Relaxed crystal structures

ZnTa2O6 (Imm2), relaxed in HSE06:
{"group": "Imm2", "cell": {"a": 5.615, "b": 7.485, "c": 5.163}, "sites": [["Zn", "2a", 0, 0, 0], ["Ta", "4d", 0, 0.2559, 0.4685], ["O", "2a", 0, 0, 0.6183], ["O", "2b", 0, 0.5, 0.3572], ["O", "8e", 0.2277, 0.1857, 0.1824]]}

HfGe2O6 (C2/c), relaxed in HSE06:
{"group": "C2/c", "cell": {"a": 10.229, "b": 9.302, "c": 5.668, "beta": 109.41}, "sites": [["Hf", "4e", 0, 0.1072, 0.25], ["Ge", "8f", 0.2022, 0.4174, 0.2538], ["O", "8f", 0.1147, 0.0615, 0.6278], ["O", "8f", 0.1369, 0.4893, 0.9558], ["O", "8f", 0.145, 0.2419, 0.2349]]}

CaW2O6 (Pnma), relaxed in HSE06:
{"group": "Pnma", "cell": {"a": 11.355, "b": 7.516, "c": 5.401}, "sites": [["Ca", "4c", 0.4856, 0.25, 0.0539], ["W", "8d", 0.3622, 0.5002, 0.5244], ["O", "8d", 0.2603, 0.4648, 0.7941], ["O", "8d", 0.509, 0.4676, 0.7354], ["O", "4c", 0.6291, 0.25, 0.4024], ["O", "4c", 0.3659, 0.25, 0.4492]]}
